Relaxed structures from a DFT study of one Zr atom on free-standing graphene with a four-atom hole (one C and its three neighbours) whose 6 rim atoms each carry one H

They can include metastable forms and reference structures, such as a clean host or a free molecule. Learned potentials proposed many of the starting structures, and made any amorphous part.

A slab (C68H6Zr), relaxed in r2SCAN+rVV10:
75
Lattice="14.7285 0 0 -7.3642 12.7552 0 0 0 14" pbc="T T F"
H -6.199 11.426 5.522
H 6.102 11.531 5.871
C 8.556 10.44 5.956
C 7.319 9.8 6.175
C 6.097 10.49 6.163
C 2.457 1.417 6.349
H 0.331 1.555 6.328
C -4.963 9.871 6.347
C 3.693 2.122 6.442
C 1.235 2.123 6.453
C 7.33 8.428 6.524
C -3.724 10.616 6.51
C 4.913 1.387 6.55
C 6.121 2.096 6.637
C 3.666 3.534 6.614
C 8.561 7.746 6.62
C 9.783 8.461 6.591
C -2.491 9.9 6.623
C 4.901 9.891 6.573
C -3.702 12.026 6.612
C -1.24 12.014 6.624
C -2.462 12.723 6.567
C 7.344 1.386 6.708
C 6.113 3.517 6.681
C 4.893 4.232 6.704
C 8.559 6.338 6.745
C -3.718 7.768 6.731
C 6.103 7.751 6.672
C -2.486 8.48 6.718
C 4.885 8.468 6.701
C -1.254 10.6 6.682
C -0.016 12.727 6.692
C 2.492 0.082 6.795
C 8.556 2.1 6.821
C 1.18 3.51 6.765
C 8.558 3.515 6.822
C 2.424 4.226 6.786
C 7.333 4.221 6.752
C 4.884 5.642 6.787
C 7.333 5.635 6.751
C 9.783 5.642 6.829
C 6.105 6.339 6.753
C 3.655 6.352 6.848
C 11.01 6.354 6.84
C -1.259 7.771 6.834
C 3.658 7.768 6.821
C -0.028 8.478 6.829
C 2.433 8.478 6.825
C -0.021 9.893 6.777
C 2.451 9.906 6.824
C 1.208 10.604 6.812
C 3.678 10.614 6.821
C 1.21 12.021 6.79
C 9.775 4.23 6.895
C -2.493 5.645 6.944
C 2.426 5.65 6.893
C 1.2 6.349 6.912
C -1.262 6.353 6.945
C 1.204 7.77 6.863
C 2.423 12.733 6.927
C 9.774 1.395 6.955
C 10.993 3.528 7.038
C -0.044 4.212 7.044
C -0.036 5.629 6.982
H -5.816 12.37 7.02
C 10.971 2.121 7.121
C 12.221 4.237 7.073
C 3.665 12.035 7.064
C -1.29 3.512 7.256
C 12.163 1.422 7.443
C 12.148 0.018 7.458
C 13.344 2.165 7.612
H 5.694 12.259 7.736
H -0.513 1.628 7.957
Zr 2.437 2.206 8.478

A slab (C68H6Zr), relaxed in r2SCAN+rVV10:
75
Lattice="14.7285 0 0 -7.3642 12.7552 0 0 0 14" pbc="T T F"
H -5.209 12.635 5.4
H -6.303 11.127 5.731
H 0.45 1.8 6.295
C 2.597 0.09 6.375
H 6.051 11.53 6.609
C 8.555 10.544 6.651
C 2.543 1.464 6.804
C -4.892 9.888 6.833
C -3.65 10.611 6.832
C -3.611 12.042 6.754
C 1.313 2.139 6.913
C 7.34 9.852 7.015
C -4.891 8.501 7.13
C -2.437 9.901 7.101
C 6.13 10.531 7.064
C -2.43 12.73 7.097
C 4.937 1.403 7.23
C 3.727 2.123 7.22
C -2.439 8.485 7.241
C 1.235 3.516 7.341
C -3.666 7.783 7.25
C 8.602 7.781 7.287
C 7.37 8.467 7.325
C -1.211 10.607 7.254
C -1.21 12.021 7.271
C 6.147 2.11 7.395
C 3.697 3.527 7.405
C 2.46 4.228 7.445
C 9.826 5.659 7.432
C -3.673 6.366 7.389
C 8.6 6.372 7.408
C -1.214 7.771 7.398
C 0.012 8.48 7.45
C 0.014 9.9 7.424
C 0.006 12.735 7.428
C 7.37 1.401 7.453
C 8.582 2.117 7.549
C 6.143 3.528 7.472
C 8.589 3.535 7.529
C 4.917 4.237 7.493
C 7.367 4.242 7.503
C 9.815 4.249 7.528
C -2.449 5.649 7.479
C 0.009 5.632 7.542
C 7.371 5.661 7.487
C -1.217 6.355 7.49
C 1.235 6.351 7.538
C 6.142 6.362 7.523
C 1.236 7.773 7.53
C 6.143 7.778 7.479
C 4.914 8.489 7.531
C 4.915 9.91 7.453
C 1.232 10.61 7.549
C 1.228 12.03 7.542
Zr -6.8 12.672 7.475
C 11.037 3.54 7.635
C 0.012 4.206 7.555
C 12.269 4.237 7.61
C 2.461 5.644 7.557
C 4.916 5.653 7.557
C 3.689 6.357 7.59
C 3.688 7.777 7.599
C 2.463 8.485 7.576
C 2.472 9.909 7.614
C 9.801 1.408 7.672
C 3.696 10.619 7.664
C 2.442 12.748 7.681
C 11.01 2.132 7.773
C -1.235 3.507 7.751
C 3.675 12.05 7.858
C 12.203 1.437 8.085
C 13.416 2.158 8.113
C 12.155 0.045 8.22
H -0.439 1.696 8.592
H 5.675 12.286 8.6

A slab (C68H6Zr), relaxed in r2SCAN+rVV10:
75
Lattice="14.7285 0 0 -7.3642 12.7552 0 0 0 14" pbc="T T F"
H -6.21 10.95 5.396
H -5.451 12.648 5.729
H 6.005 11.459 6.287
C 8.557 10.454 6.365
H 0.375 1.742 6.622
C 2.479 0.065 6.654
C -4.897 9.853 6.742
C 7.341 9.812 6.791
C -3.678 10.603 6.823
C -3.674 12.039 6.829
C 6.141 10.54 6.903
C 2.473 1.463 7.022
C 1.281 2.171 7.076
C 9.826 8.485 7.081
C -2.456 9.906 7.088
C -2.472 12.732 7.123
C 8.59 7.768 7.213
C -2.454 8.491 7.24
C 7.362 8.456 7.205
C -1.231 10.615 7.227
C -1.237 12.03 7.237
C 4.899 1.406 7.281
C 3.688 2.13 7.327
C -3.678 7.783 7.255
C 4.91 9.919 7.329
C 7.349 1.407 7.414
C 6.118 2.113 7.397
C 9.809 5.663 7.434
C 8.583 6.367 7.377
C 11.039 6.373 7.41
C -1.229 7.784 7.413
C 6.131 7.781 7.393
C -0.001 8.496 7.439
C 4.906 8.502 7.434
C 0 9.912 7.383
C -0.012 12.744 7.371
C 8.565 2.121 7.507
C 1.212 3.535 7.462
C 3.673 3.537 7.48
C 6.119 3.532 7.476
C 8.57 3.54 7.508
C 2.443 4.246 7.537
C 4.899 4.246 7.519
C 7.347 4.245 7.488
C 9.795 4.256 7.528
C -2.467 5.668 7.53
C 7.353 5.662 7.457
C -1.236 6.375 7.541
C 6.127 6.369 7.483
C 1.223 7.789 7.523
C 3.68 7.793 7.549
C 2.455 8.502 7.529
C 2.464 9.923 7.527
C 1.225 10.623 7.472
C 3.7 10.633 7.54
C 1.22 12.042 7.459
Zr -7.041 12.295 7.475
C 9.803 0.003 7.59
C 9.79 1.418 7.613
C -0.008 5.652 7.613
C 2.446 5.664 7.601
C 4.9 5.663 7.552
C 1.22 6.371 7.576
C 3.677 6.374 7.587
C 11.018 3.554 7.654
C -0.012 4.237 7.669
C 12.245 4.258 7.669
C 3.683 12.062 7.734
C 10.995 2.145 7.754
C -1.263 3.54 7.857
C 12.175 0.049 8.1
C 12.192 1.46 8.073
C 13.372 2.198 8.218
H -0.472 1.69 8.604
H 5.645 12.28 8.585

A slab (C68H6Zr, net moment 2 μB), relaxed in r2SCAN+rVV10:
75
Lattice="14.7285 0 0 -7.3642 12.7552 0 0 0 14" pbc="T T F"
H -5.528 12.653 5.437
H -6.309 11.298 5.492
H 0.553 1.887 5.766
H 6.048 11.439 5.882
C 8.542 10.427 6.108
C 2.54 0.135 6.224
C -4.926 9.879 6.39
C -3.69 10.633 6.432
C 7.339 9.798 6.46
C 6.121 10.502 6.458
C -3.677 12.065 6.454
C 2.509 1.484 6.609
C 1.255 2.168 6.627
C 9.819 8.483 6.733
C -2.468 9.927 6.671
C -2.456 8.508 6.808
C -1.232 10.628 6.806
C -2.459 12.752 6.779
C -3.683 7.79 6.853
C 8.6 7.768 6.894
C 7.361 8.445 6.866
C -0.003 9.922 6.934
C 4.926 9.909 6.902
C -1.229 12.045 6.858
Zr -0.142 0.344 7.048
C 4.915 1.41 6.964
C 3.701 2.139 6.987
C 1.223 3.549 7.018
C -3.68 6.378 7.013
C -1.232 7.806 6.953
C 0 8.509 6.974
C 1.231 10.63 7.024
C 1.234 12.043 7.047
C 0.001 12.75 6.999
C 7.367 1.407 7.085
C 6.14 2.113 7.095
C 3.685 3.544 7.143
C 2.449 4.251 7.146
C -2.451 5.674 7.092
C -0.002 5.677 7.135
C 9.825 5.663 7.087
C -1.229 6.387 7.072
C 1.228 6.384 7.13
C 8.599 6.361 7.066
C 1.23 7.802 7.069
C 6.138 7.771 7.065
C 2.459 8.507 7.09
C 4.917 8.493 7.079
C 2.466 9.928 7.064
C 3.699 10.639 7.084
C 9.822 1.413 7.211
C 8.596 2.116 7.162
C 6.138 3.531 7.185
C 8.596 3.534 7.181
C 11.048 3.547 7.239
C 4.911 4.245 7.215
C 7.367 4.239 7.19
C 9.824 4.246 7.172
C -2.447 4.261 7.236
C -0.003 4.254 7.182
C 2.451 5.671 7.204
C 4.911 5.662 7.237
C 7.369 5.656 7.161
C 3.683 6.377 7.228
C 6.139 6.36 7.181
C 3.685 7.794 7.168
C 2.467 12.746 7.177
C 11.038 2.134 7.295
C 3.697 12.041 7.279
C -1.226 3.561 7.363
C 12.236 1.443 7.608
C 12.248 0.03 7.656
C 13.47 2.163 7.716
H 5.55 12.28 8.389
H -0.576 1.838 8.563

A slab (C68H6Zr), relaxed in r2SCAN+rVV10:
75
Lattice="14.7285 0 0 -7.3642 12.7552 0 0 0 14" pbc="T T F"
H -6.129 11.439 5.145
H 6.168 11.525 5.448
C 8.627 10.451 5.574
C 7.4 9.805 5.791
C 6.166 10.49 5.762
C -4.879 9.882 5.961
C 7.409 8.438 6.165
C -4.865 8.474 6.201
C 4.981 9.896 6.188
C -3.654 10.621 6.16
C 6.186 7.762 6.347
C 8.642 7.758 6.259
C -2.428 9.919 6.28
C -3.649 12.05 6.34
C 8.643 6.355 6.427
C -3.638 7.787 6.357
C -2.411 8.496 6.351
C 4.962 8.477 6.363
C 0.041 9.912 6.424
C 2.511 9.913 6.431
C -1.186 10.622 6.361
C 1.275 10.616 6.448
C 3.749 10.63 6.412
C -1.179 12.039 6.371
C 0.05 12.744 6.437
C -2.401 12.752 6.387
C 2.557 0.041 6.537
C 4.977 1.41 6.501
C 7.42 1.406 6.5
H 0.454 1.564 6.48
C 6.201 2.117 6.524
C 8.643 3.532 6.544
C 7.421 4.236 6.534
C 7.416 5.652 6.487
C 9.869 5.662 6.51
C -3.638 6.377 6.493
C 6.19 6.355 6.486
C -1.185 7.794 6.479
C 1.272 7.783 6.53
C 3.736 7.784 6.502
C 0.044 8.495 6.472
C 2.504 8.495 6.473
C 1.272 12.03 6.466
C 2.552 1.433 6.589
C 9.869 1.401 6.59
C 1.346 2.143 6.635
C 3.772 2.138 6.582
C 8.643 2.116 6.551
C 11.102 2.129 6.621
C 3.745 3.546 6.647
C 6.193 3.532 6.558
C 4.971 4.248 6.602
C 9.87 4.249 6.582
C -2.412 5.682 6.625
C 4.964 5.659 6.581
C -1.182 6.38 6.62
C 1.268 6.366 6.643
C 3.734 6.368 6.601
C 3.733 12.02 6.645
C 2.5 12.73 6.572
C 11.092 3.56 6.692
C 2.512 4.247 6.737
C 0.037 5.657 6.717
C 2.506 5.66 6.686
H -5.752 12.306 6.693
C 12.334 1.419 6.843
C 1.28 3.516 6.788
C -2.416 4.282 6.793
C 0.019 4.234 6.89
C 12.239 0.031 7.072
C -1.217 3.58 7.072
H 5.775 12.263 7.368
C 13.326 2.2 7.502
H -0.57 1.671 7.94
Zr 11.338 1.494 8.855

A slab (C68H6Zr, net moment 2 μB), relaxed in r2SCAN+rVV10:
75
Lattice="14.7285 0 0 -7.3642 12.7552 0 0 0 14" pbc="T T F"
H -6.343 11.218 5.435
H -5.565 12.573 5.501
H 6.018 11.336 5.767
H 0.494 1.801 5.892
C 2.616 0.145 6.116
C 8.53 10.486 6.218
C -3.677 10.635 6.434
C -3.643 12.083 6.395
C 2.56 1.501 6.472
C 1.341 2.204 6.471
C -4.91 9.906 6.452
C 7.345 9.84 6.604
C 6.126 10.584 6.624
C 4.939 0.011 6.739
C -2.455 9.929 6.673
C -4.897 8.508 6.779
C -2.444 8.508 6.809
C -1.22 10.628 6.81
C 4.949 1.424 6.903
C 3.742 2.158 6.878
C 1.258 3.535 6.915
C -3.669 7.798 6.861
C -1.219 7.797 6.939
C -1.211 12.05 6.857
C -3.665 6.38 7.004
C -1.214 6.375 7.032
C 8.613 7.794 6.963
C 0.008 8.501 6.978
C 7.374 8.48 6.985
C 0.001 9.919 6.954
C 4.915 9.922 7.016
C 0.013 12.754 7.016
C 7.384 1.415 7.093
C 6.167 2.127 7.074
C 3.715 3.554 7.078
C 0.012 4.233 7.096
C 2.479 4.251 7.092
C -2.436 5.665 7.056
C 0.011 5.657 7.074
C 9.841 5.672 7.09
C 1.239 6.373 7.099
C 8.616 6.382 7.098
C 1.234 7.79 7.074
C 6.15 7.793 7.143
C 2.462 8.5 7.132
C 4.919 8.509 7.146
C 2.459 9.919 7.134
C 1.231 10.626 7.072
C 1.237 12.041 7.093
Zr 7.007 12.707 7.051
C 9.828 1.414 7.243
C 8.61 2.124 7.177
C 6.162 3.546 7.17
C 8.614 3.544 7.187
C 11.063 3.543 7.219
C -2.429 4.246 7.186
C 4.938 4.26 7.191
C 7.388 4.255 7.196
C 9.841 4.253 7.169
C 2.469 5.667 7.179
C 4.928 5.672 7.244
C 7.387 5.674 7.189
C 3.695 6.378 7.235
C 6.156 6.38 7.218
C 3.691 7.797 7.207
C 3.691 10.631 7.182
C 2.463 12.745 7.237
C 11.047 2.129 7.302
C -1.204 3.533 7.29
C 3.679 12.036 7.363
C 12.244 1.437 7.615
C 12.238 0.008 7.719
C 13.474 2.134 7.665
H -0.484 1.807 8.396
H 5.495 12.332 8.565

A slab (C68H6Zr, net moment 2 μB), relaxed in r2SCAN+rVV10:
75
Lattice="14.7285 0 0 -7.3642 12.7552 0 0 0 14" pbc="T T F"
H -6.06 11.348 5.435
H 6.046 11.435 5.612
C 6.149 10.601 6.338
C 8.608 10.596 6.283
C 7.368 9.887 6.39
C -4.893 9.925 6.636
C 7.367 8.503 6.702
C 4.913 9.946 6.714
C 7.364 0.012 6.767
C 7.359 1.433 6.758
C 6.132 2.142 6.782
C 8.577 2.147 6.813
C 6.128 3.561 6.813
C 8.584 3.565 6.833
C 7.356 4.272 6.807
C 7.36 5.689 6.817
C 6.131 6.397 6.836
C 8.59 6.396 6.825
C 6.136 7.811 6.787
C 8.596 7.806 6.759
C -4.898 8.517 6.763
C 4.908 8.53 6.821
C -3.682 10.637 6.815
C -1.226 12.054 6.792
C 1.229 12.06 6.826
C 4.906 0.007 6.851
C 9.814 0.022 6.914
C 4.913 1.431 6.856
C 9.8 1.44 6.927
C 4.901 4.273 6.904
C 9.809 4.278 6.928
C 4.903 5.688 6.914
C 9.818 5.689 6.909
C -3.675 7.807 6.907
C -2.447 8.509 6.927
C -2.449 9.926 6.864
C 0.008 9.93 6.928
C 2.467 9.938 6.93
C -1.222 10.638 6.867
C 1.232 10.642 6.905
C 3.698 10.65 6.909
C 3.704 2.148 7.014
C 3.68 3.563 7.037
C -3.681 6.391 6.985
C 3.678 6.393 7
C -1.22 7.797 7.046
C 3.683 7.814 6.951
C 0.004 8.512 7.023
C 2.457 8.517 6.972
C -3.678 12.052 6.979
Zr -7.133 12.476 6.952
C 10.995 2.163 7.126
C 11.028 3.575 7.1
C -2.459 5.682 7.144
C 2.453 5.68 7.14
C 1.228 7.802 7.063
C 3.681 12.078 7.091
C 2.451 4.261 7.221
C -1.224 6.385 7.19
C 1.224 6.385 7.192
C 12.256 4.272 7.263
C 0 5.665 7.328
C 2.507 0.015 7.37
C 2.541 1.442 7.39
C 12.155 0.06 7.536
C 12.156 1.467 7.532
C 1.247 3.549 7.545
C -1.271 3.56 7.606
C -0.001 4.254 7.566
C 1.387 2.143 7.776
C 13.302 2.194 7.885
H 5.566 12.282 8.111
H -5.45 12.302 8.231
H -0.733 1.65 8.499
H 0.83 1.654 8.565

A slab (C68H6), relaxed in r2SCAN+rVV10:
74
Lattice="14.7285 0 0 -7.3642 12.7552 0 0 0 14" pbc="T T F"
H 6.161 11.468 5.614
C 6.138 10.481 6.047
H -6.134 11.583 6.016
C 7.371 9.843 6.281
C 8.595 10.538 6.298
C 4.914 9.9 6.419
C 4.902 8.491 6.646
C 7.36 8.466 6.615
C 3.688 10.637 6.615
C 6.129 7.78 6.689
C -4.937 9.934 6.713
C 2.46 9.934 6.737
C 9.803 0.015 6.813
C 6.13 6.376 6.838
C 3.676 7.799 6.806
C 8.586 7.79 6.786
C 2.449 8.51 6.812
C 9.807 8.509 6.832
C 1.222 10.641 6.819
C 1.215 12.06 6.81
C 3.683 12.066 6.784
C 7.352 0.014 6.875
C 7.354 1.431 6.91
C 9.794 1.433 6.908
H -0.413 1.587 6.865
C 8.573 2.141 6.918
C 8.582 3.557 6.948
C 7.358 4.263 6.936
C 4.906 5.679 6.932
C 7.358 5.675 6.889
C 3.678 6.387 6.938
C 8.585 6.381 6.896
C -0.009 9.935 6.904
C -1.241 10.645 6.948
C -1.24 12.063 6.941
C 12.207 0.056 6.988
C 12.218 1.453 7.009
C 6.137 2.142 6.986
C 10.999 2.159 6.987
C 13.422 2.16 7.04
C 6.135 3.557 6.979
C 11.027 3.568 7.041
C 4.914 4.27 7.027
C 9.804 4.272 6.994
C 9.809 5.683 6.989
C 11.035 6.393 7.036
C -3.696 7.809 6.969
C -1.238 7.807 7.011
C 1.222 7.805 6.952
C -2.469 8.519 6.968
C -0.008 8.515 6.956
C -2.484 9.945 6.96
C -3.715 10.657 6.965
C 4.907 0.02 7.078
C 4.919 1.437 7.108
C 12.259 4.269 7.141
C -2.466 5.684 7.119
C 2.455 5.683 7.085
C -1.234 6.387 7.105
C 1.225 6.39 7.093
C -1.238 3.543 7.199
C 3.699 3.57 7.197
C -0.001 5.669 7.19
C -3.697 12.078 7.218
H 5.778 12.32 7.189
C 3.723 2.162 7.286
C 0.006 4.256 7.339
C 2.47 4.277 7.256
C 1.262 3.566 7.522
C 2.554 0.059 7.65
C 2.544 1.468 7.656
C 1.383 2.221 7.915
H -5.709 12.294 7.954
H 0.555 1.717 8.386
